Relaxed structures from a DFT study of these cases:
- tricarbonyl(trimethylenemethane)ruthenium adsorbed on a full inhibitor layer of acetic acid (bound by AcOH + OH* → C2H3O2* + H2O; 3.8 per nm²) on a disordered RuO2 layer on Ru(0001), with 3.8 OH per nm² (a model of ruthenium's native oxide)
- the reaction Ru(tmm)(CO)3 → Ru(tmm)(CO)2* + CO (Ru(tmm)(CO)3 = tricarbonyl(trimethylenemethane)ruthenium) at a full inhibitor layer of acetic acid (bound by AcOH + OH* → C2H3O2* + H2O; 3.8 per nm²) on a disordered RuO2 layer on Ru(0001), with 3.8 OH per nm² (a model of ruthenium's native oxide)
- the reaction [C2H3O2]* + Ru(tmm)(CO)3 → [C2H3O2]Ru(tmm)(CO)2* + CO (Ru(tmm)(CO)3 = tricarbonyl(trimethylenemethane)ruthenium) at a full inhibitor layer of acetic acid (bound by AcOH + OH* → C2H3O2* + H2O; 3.8 per nm²) on a disordered RuO2 layer on Ru(0001), with 3.8 OH per nm² (a model of ruthenium's native oxide)
- tricarbonyl(trimethylenemethane)ruthenium adsorbed on a full inhibitor layer of acetic acid (bound by AcOH + OH* → C2H3O2* + H2O; 3.8 per nm²), less one molecule per cell, on a disordered RuO2 layer on Ru(0001), with 3.8 OH per nm² (a model of ruthenium's native oxide)
- the reaction O-H* + Ru(tmm)(CO)3 → O-Ru(CO)3(tmm·H)* (Ru(tmm)(CO)3 = tricarbonyl(trimethylenemethane)ruthenium) at a full inhibitor layer of acetic acid (bound by AcOH + OH* → C2H3O2* + H2O; 3.8 per nm²), less one molecule per cell, on a disordered RuO2 layer on Ru(0001), with 3.8 OH per nm² (a model of ruthenium's native oxide)
- the reaction Ru(tmm)(CO)3 → Ru(tmm)(CO)2* + CO (Ru(tmm)(CO)3 = tricarbonyl(trimethylenemethane)ruthenium) at a full inhibitor layer of acetic acid (bound by AcOH + OH* → C2H3O2* + H2O; 3.8 per nm²), less one molecule per cell, on a disordered RuO2 layer on Ru(0001), with 3.8 OH per nm² (a model of ruthenium's native oxide)
- the reaction [C2H3O2]* + Ru(tmm)(CO)3 → [C2H3O2]Ru(tmm)(CO)2* + CO (Ru(tmm)(CO)3 = tricarbonyl(trimethylenemethane)ruthenium) at a full inhibitor layer of acetic acid (bound by AcOH + OH* → C2H3O2* + H2O; 3.8 per nm²), less one molecule per cell, on a disordered RuO2 layer on Ru(0001), with 3.8 OH per nm² (a model of ruthenium's native oxide)

They can include metastable forms and reference structures, such as a clean host or a free molecule. Learned potentials proposed many of the starting structures, and made any amorphous part.

A slab (C17H22O43Ru92, net moment 1.3 μB), relaxed in r2SCAN+rVV10 with the first 25 atoms held:
174
Lattice="13.485 0 0 -6.7425 11.6784 0 0 0 27.5" pbc="T T F"
Ru 1.348 0.779 6
Ru 4.045 0.779 6
Ru 6.742 0.779 6
Ru 9.439 0.779 6
Ru 12.136 0.779 6
Ru 0 3.114 6
Ru 2.697 3.114 6
Ru 5.394 3.114 6
Ru 8.091 3.114 6
Ru 10.788 3.114 6
Ru -1.349 5.45 6
Ru 1.348 5.45 6
Ru 4.045 5.45 6
Ru 6.742 5.45 6
Ru 9.439 5.45 6
Ru -2.697 7.786 6
Ru 0 7.786 6
Ru 2.697 7.786 6
Ru 5.394 7.786 6
Ru 8.091 7.786 6
Ru -4.046 10.121 6
Ru -1.349 10.121 6
Ru 1.348 10.121 6
Ru 4.045 10.121 6
Ru 6.742 10.121 6
Ru 5.38 1.563 8.034
Ru -1.357 3.898 8.049
Ru 1.356 3.894 8.028
Ru 6.746 3.86 8.034
Ru 9.42 3.874 8.018
Ru -2.667 6.238 8.019
Ru -0.014 6.243 8.034
Ru 2.722 6.236 8.041
Ru 5.386 6.238 8.036
Ru 8.092 6.267 8.016
Ru -4.045 8.542 8.032
Ru 6.74 8.549 8.026
Ru 1.352 8.57 8.039
Ru -5.378 10.914 8.032
Ru -2.697 10.901 8.048
Ru 5.381 10.918 8.05
Ru 0.01 1.539 8.061
Ru 8.101 1.548 8.085
Ru 10.772 1.54 8.071
Ru 2.686 1.555 8.093
Ru 4.055 3.89 8.066
Ru -1.341 8.579 8.076
Ru 4.079 8.586 8.08
Ru -0.023 10.879 8.069
Ru 2.701 10.888 8.098
Ru 6.786 5.419 9.997
Ru 9.454 5.449 9.988
Ru 1.348 5.518 10.028
Ru 6.784 10.23 10.031
Ru 6.685 0.748 10.112
Ru 5.453 3.068 10.144
Ru 10.742 3.101 10.053
Ru -0.027 3.185 10.055
Ru 4.094 5.453 10.125
Ru -2.698 7.773 10.115
Ru 0.007 7.784 10.135
Ru 2.774 7.772 10.11
Ru -4.046 10.11 10.064
Ru 1.309 0.806 10.217
Ru 4.055 0.865 10.188
Ru 9.425 0.861 10.229
Ru 12.16 0.865 10.184
Ru 8.084 3.015 10.188
Ru 2.644 3.15 10.169
Ru -1.311 5.447 10.173
Ru 5.427 7.691 10.199
Ru 8.165 7.813 10.168
Ru 1.231 10.023 10.158
Ru -1.365 10.096 10.239
Ru 4.218 10.059 10.248
O 2.602 10.739 11.366
O -0.682 4.137 11.766
O 8.955 2.11 11.942
O 6.94 5.118 11.899
O 9.584 5.095 11.862
O 1.248 5.915 12.01
O -2.431 10.116 12.039
O 6.613 0.66 12.065
O 4.08 1.24 12.137
O 2.219 3.342 12.081
O 3.036 7.824 12.096
O 1.254 1.038 12.207
O 11.976 1.235 12.16
O 5.584 7.425 12.208
O 8.407 7.708 12.234
O 4.996 10.027 12.15
Ru -3.955 11.485 12.247
O 4.103 5.222 12.253
Ru 6.723 8.959 12.286
Ru 6.47 11.428 12.255
Ru 4.106 3.177 12.451
Ru 1.782 9.24 12.625
Ru 6.995 2.547 12.655
Ru -2.145 5.415 12.697
Ru -0.174 7.348 12.665
Ru -2.927 8.122 12.656
O -5.457 10.324 12.719
Ru -0.576 10.51 12.819
Ru 0.766 4.308 13.106
Ru 8.261 5.832 13.117
Ru 2.731 6.313 13.247
Ru 5.786 5.801 13.271
O 5.651 3.664 13.48
O -1.275 8.649 13.519
O 11.039 3.742 13.73
O 8.186 3.915 13.665
O -3.372 6.531 13.732
O -0.508 5.705 13.754
O 1.37 7.702 13.821
O 0.978 10.386 13.826
Ru 11.907 2 14.036
Ru 9.515 2.521 13.959
O 0.126 2.786 14.004
O 10.358 0.884 14.328
O 7.705 1.542 14.339
O -3.661 11.34 14.29
O 6.157 11.646 14.328
O 3.409 2.834 14.493
O 7.133 6.455 14.484
O 4.338 6.615 14.477
O 6.202 9.408 14.458
O -1.413 11.375 14.506
O 2.199 4.737 14.674
C 5.923 10.519 14.941
C -2.593 11.443 14.955
C 2.707 3.619 15.139
H 4.252 6.232 15.357
C 7.192 1.572 15.601
O 6.268 2.272 15.915
O 9.657 3.03 15.926
O 11.838 2.493 16.037
H 4.199 10.643 16.117
H 8.908 0.437 16.232
H 0.864 8.565 16.224
H -0.738 9.449 16.165
C -0.888 7.297 16.311
C 5.279 10.608 16.286
H 0.615 11.299 16.346
C -0.201 8.544 16.417
C -2.731 11.65 16.434
C 7.863 0.576 16.501
H 1.278 2.933 16.501
C 10.759 2.919 16.543
C 2.311 3.295 16.542
H -2.852 8.201 16.474
H 0.92 6.149 16.56
H 2.971 0.13 16.703
H 4.633 0.82 16.726
H -2.811 6.386 16.728
C -2.261 7.32 16.698
H -0.633 5.198 16.788
C -0.144 6.165 16.761
H 5.568 11.527 16.794
H 5.517 9.728 16.878
H 2.956 2.528 16.958
H -2.352 10.768 16.953
H 2.322 4.193 17.158
H 7.746 0.885 17.538
C 10.757 3.284 17.994
H 10.185 4.198 18.147
H -1.715 3.394 18.369
Ru -0.772 7.603 18.37
H 10.254 2.489 18.55
C 0.954 7.777 19.167
C -1.567 9.148 19.164
C -1.489 6.328 19.6
O 2.015 7.877 19.589
O -2.049 10.086 19.612
O -1.917 5.548 20.323

A slab (C17H22O43Ru92, net moment 2.6 μB), relaxed in r2SCAN+rVV10 with the first 25 atoms held:
174
Lattice="13.485 0 0 -6.7425 11.6784 0 0 0 27.5" pbc="T T F"
Ru 1.348 0.779 6
Ru 4.045 0.779 6
Ru 6.742 0.779 6
Ru 9.439 0.779 6
Ru 12.136 0.779 6
Ru 0 3.114 6
Ru 2.697 3.114 6
Ru 5.394 3.114 6
Ru 8.091 3.114 6
Ru 10.788 3.114 6
Ru -1.349 5.45 6
Ru 1.348 5.45 6
Ru 4.045 5.45 6
Ru 6.742 5.45 6
Ru 9.439 5.45 6
Ru -2.697 7.786 6
Ru 0 7.786 6
Ru 2.697 7.786 6
Ru 5.394 7.786 6
Ru 8.091 7.786 6
Ru -4.046 10.121 6
Ru -1.349 10.121 6
Ru 1.348 10.121 6
Ru 4.045 10.121 6
Ru 6.742 10.121 6
Ru 5.382 1.563 8.032
Ru 1.355 3.893 8.026
Ru 6.747 3.859 8.034
Ru 9.421 3.874 8.018
Ru -2.668 6.237 8.019
Ru -0.016 6.242 8.033
Ru 2.724 6.238 8.041
Ru 5.386 6.237 8.036
Ru 8.093 6.266 8.016
Ru -4.045 8.543 8.031
Ru 6.739 8.549 8.024
Ru 1.353 8.57 8.04
Ru -5.377 10.913 8.034
Ru -2.696 10.898 8.048
Ru 5.383 10.918 8.05
Ru 0.009 1.542 8.059
Ru 8.102 1.549 8.085
Ru 10.773 1.539 8.073
Ru 2.687 1.557 8.09
Ru -1.356 3.898 8.052
Ru 4.055 3.892 8.065
Ru -1.342 8.58 8.076
Ru 4.079 8.586 8.081
Ru -0.022 10.878 8.072
Ru 2.7 10.888 8.098
Ru 6.788 5.419 9.997
Ru 9.457 5.45 9.991
Ru 1.346 5.519 10.024
Ru 6.787 10.231 10.033
Ru 6.686 0.749 10.112
Ru 5.447 3.068 10.142
Ru 10.739 3.099 10.056
Ru -0.024 3.188 10.059
Ru 4.093 5.452 10.127
Ru -2.698 7.774 10.114
Ru 0.001 7.784 10.132
Ru 2.776 7.773 10.113
Ru -4.045 10.109 10.066
Ru 1.306 0.811 10.203
Ru 4.058 0.861 10.179
Ru 9.425 0.859 10.229
Ru 12.164 0.869 10.185
Ru 8.085 3.015 10.188
Ru 2.644 3.153 10.164
Ru -1.305 5.444 10.175
Ru 5.423 7.688 10.198
Ru 8.165 7.814 10.168
Ru 1.234 10.021 10.16
Ru -1.363 10.098 10.243
Ru 4.219 10.056 10.25
O 2.603 10.74 11.369
O -0.632 4.187 11.773
O 8.972 2.108 11.939
O 6.946 5.117 11.896
O 9.602 5.105 11.869
O 1.226 5.952 12.005
O -2.437 10.113 12.042
O 6.616 0.66 12.065
O 4.083 1.23 12.127
O 2.23 3.342 12.078
O 3.014 7.811 12.104
O 1.245 1.031 12.194
O 11.978 1.235 12.162
O 5.58 7.42 12.205
O 8.413 7.705 12.227
O 4.991 10.009 12.155
Ru -3.965 11.483 12.241
O 4.091 5.218 12.259
Ru 6.727 8.952 12.278
Ru 6.455 11.419 12.258
Ru 4.105 3.166 12.429
Ru 1.779 9.258 12.641
Ru 7.012 2.534 12.657
Ru -2.125 5.442 12.704
Ru -0.19 7.378 12.668
Ru -2.924 8.125 12.665
O -5.468 10.319 12.723
Ru -0.587 10.517 12.831
Ru 0.837 4.368 13.129
Ru 8.26 5.832 13.121
Ru 5.774 5.798 13.254
Ru 2.691 6.315 13.264
O 5.647 3.632 13.464
O -1.284 8.666 13.556
O 11.057 3.746 13.679
O 8.195 3.915 13.656
O -3.371 6.535 13.741
O -0.494 5.737 13.778
O 1.33 7.733 13.841
O 0.961 10.403 13.836
Ru 11.946 2.035 14.024
Ru 9.541 2.533 13.954
O 0.152 2.836 13.956
O 12.944 0.001 14.327
O 7.743 1.539 14.337
O -3.665 11.361 14.278
O 10.405 0.914 14.354
O 3.403 2.853 14.53
O 7.125 6.486 14.462
O 4.312 6.578 14.478
O 6.181 9.445 14.525
O -1.419 11.42 14.505
O 2.183 4.736 14.695
H 4.535 7.498 14.689
C -2.601 11.517 14.94
C 6.02 10.581 15.005
C 3.009 3.828 15.176
O 3.213 9.149 15.46
C 7.248 1.577 15.604
H 0.393 6.585 15.789
O 6.335 2.288 15.931
O 9.696 3.099 15.901
H -0.469 8.899 15.903
O 11.885 2.592 16.006
H 8.962 0.428 16.211
C 2.575 8.779 16.34
H 0.665 11.303 16.35
C 3.961 0.13 16.402
C 5.635 10.775 16.438
C 7.922 0.579 16.496
H 3.117 0.805 16.53
C 10.82 3.071 16.49
H 4.669 11.283 16.466
C 3.442 4.061 16.582
H 3.814 5.086 16.647
H 4.866 0.561 16.823
H 4.22 3.356 16.858
C 0.371 6.556 16.87
H -3.016 10.866 16.903
H 6.364 11.434 16.913
C -0.469 8.813 16.984
H 5.581 9.822 16.956
H 2.58 3.987 17.248
H 0.55 5.589 17.328
H 7.827 0.891 17.534
H -0.948 9.613 17.536
C -0.415 7.513 17.579
H -2.336 4.724 17.741
Ru 1.525 8.233 17.835
C 10.883 3.67 17.859
H 9.912 3.613 18.346
H -1.831 3.184 18.451
C 2.844 7.131 18.673
C 1.846 9.805 18.87
C -0.248 7.505 19.001
O 3.607 6.444 19.181
H -0.085 6.557 19.5
O 2.017 10.743 19.505
H -0.731 8.275 19.589

A slab (C10H16O40Ru91, net moment 2.7 μB), relaxed in r2SCAN+rVV10 with the first 25 atoms held:
157
Lattice="13.485 0 0 -6.7425 11.6784 0 0 0 25" pbc="T T F"
Ru 1.348 0.779 6
Ru 4.045 0.779 6
Ru 6.742 0.779 6
Ru 9.439 0.779 6
Ru 12.136 0.779 6
Ru 0 3.114 6
Ru 2.697 3.114 6
Ru 5.394 3.114 6
Ru 8.091 3.114 6
Ru 10.788 3.114 6
Ru -1.349 5.45 6
Ru 1.348 5.45 6
Ru 4.045 5.45 6
Ru 6.742 5.45 6
Ru 9.439 5.45 6
Ru -2.697 7.786 6
Ru 0 7.786 6
Ru 2.697 7.786 6
Ru 5.394 7.786 6
Ru 8.091 7.786 6
Ru -4.046 10.121 6
Ru -1.349 10.121 6
Ru 1.348 10.121 6
Ru 4.045 10.121 6
Ru 6.742 10.121 6
Ru 5.38 1.563 8.032
Ru 1.355 3.893 8.027
Ru 6.747 3.859 8.034
Ru 9.421 3.875 8.019
Ru -2.668 6.237 8.019
Ru -0.016 6.242 8.035
Ru 2.723 6.237 8.042
Ru 5.386 6.236 8.035
Ru 8.093 6.266 8.016
Ru -4.045 8.542 8.031
Ru 6.74 8.548 8.025
Ru 1.352 8.569 8.041
Ru -5.377 10.914 8.033
Ru -2.697 10.898 8.048
Ru 5.382 10.919 8.048
Ru 0.01 1.541 8.061
Ru 8.102 1.549 8.083
Ru 10.774 1.539 8.073
Ru 2.687 1.556 8.091
Ru -1.356 3.898 8.051
Ru 4.054 3.891 8.066
Ru -1.341 8.579 8.077
Ru 4.078 8.585 8.079
Ru -0.023 10.878 8.069
Ru 2.7 10.888 8.096
Ru 6.788 5.418 9.996
Ru 9.458 5.45 9.992
Ru 1.346 5.518 10.028
Ru 6.786 10.235 10.03
Ru 6.687 0.749 10.109
Ru 5.445 3.068 10.142
Ru 10.74 3.099 10.055
Ru -0.025 3.188 10.06
Ru 4.092 5.451 10.127
Ru -2.696 7.774 10.113
Ru 0.002 7.783 10.139
Ru 2.777 7.772 10.114
Ru -4.046 10.109 10.065
Ru 1.309 0.808 10.21
Ru 4.056 0.86 10.182
Ru 9.426 0.86 10.228
Ru 12.165 0.867 10.187
Ru 8.085 3.016 10.186
Ru 2.644 3.152 10.167
Ru -1.306 5.444 10.174
Ru 5.423 7.687 10.193
Ru 8.168 7.812 10.167
Ru 1.232 10.023 10.156
Ru -1.363 10.098 10.243
Ru 4.218 10.057 10.242
O 2.605 10.741 11.361
O -0.633 4.185 11.775
O 8.969 2.112 11.938
O 6.948 5.112 11.896
O 9.607 5.105 11.87
O 1.227 5.947 12.012
O -2.427 10.113 12.044
O 6.62 0.664 12.06
O 4.083 1.228 12.129
O 2.228 3.339 12.082
O 3.024 7.803 12.104
O 4.992 10.011 12.143
O 1.25 1.026 12.204
O 11.978 1.23 12.162
O 5.583 7.417 12.198
O 8.416 7.706 12.224
Ru -3.96 11.477 12.249
O 4.093 5.215 12.259
Ru 6.727 8.95 12.273
Ru 6.461 11.417 12.262
Ru 4.104 3.164 12.434
Ru 1.785 9.247 12.627
Ru 7.01 2.539 12.657
Ru -2.119 5.443 12.707
Ru -0.184 7.379 12.692
Ru -2.912 8.125 12.667
O -5.468 10.313 12.734
Ru -0.572 10.52 12.822
Ru 0.833 4.362 13.133
Ru 8.263 5.834 13.118
Ru 5.776 5.798 13.252
Ru 2.695 6.313 13.266
O 5.646 3.636 13.466
O -1.277 8.672 13.563
O 11.053 3.743 13.683
O 8.192 3.919 13.658
O -3.367 6.538 13.741
O -0.492 5.734 13.787
O 1.358 7.739 13.848
O 0.987 10.409 13.817
Ru 11.934 2.027 14.021
Ru 9.532 2.533 13.952
O 0.14 2.828 13.956
O 10.387 0.907 14.338
O 7.731 1.54 14.339
O -3.653 11.346 14.286
O 6.162 11.628 14.344
O 3.41 2.861 14.541
O 7.128 6.489 14.458
O 4.317 6.591 14.48
O 6.082 9.389 14.475
O -1.405 11.435 14.479
O 2.179 4.74 14.697
H 4.565 7.509 14.671
C 5.855 10.521 14.95
C -2.581 11.491 14.938
C 2.996 3.827 15.185
C 7.235 1.577 15.606
O 6.346 2.313 15.943
O 9.681 3.08 15.905
O 11.867 2.56 16.011
H 4.111 10.597 16.111
H 8.942 0.451 16.252
C 5.189 10.642 16.284
H 0.669 11.268 16.252
C 4.032 0.061 16.411
C 7.882 0.548 16.484
C 10.799 3.025 16.501
C 3.393 4.054 16.603
H 2.993 0.238 16.678
H 4.656 0.915 16.674
H 3.828 5.054 16.663
H 5.418 11.601 16.744
H 4.119 3.311 16.918
H 5.479 9.811 16.923
H -2.331 10.865 16.943
H 2.505 4.047 17.236
H 7.719 0.802 17.529
H -2.356 4.625 17.822
C 10.851 3.571 17.893
H 9.874 3.505 18.364
H 11.611 3.055 18.475
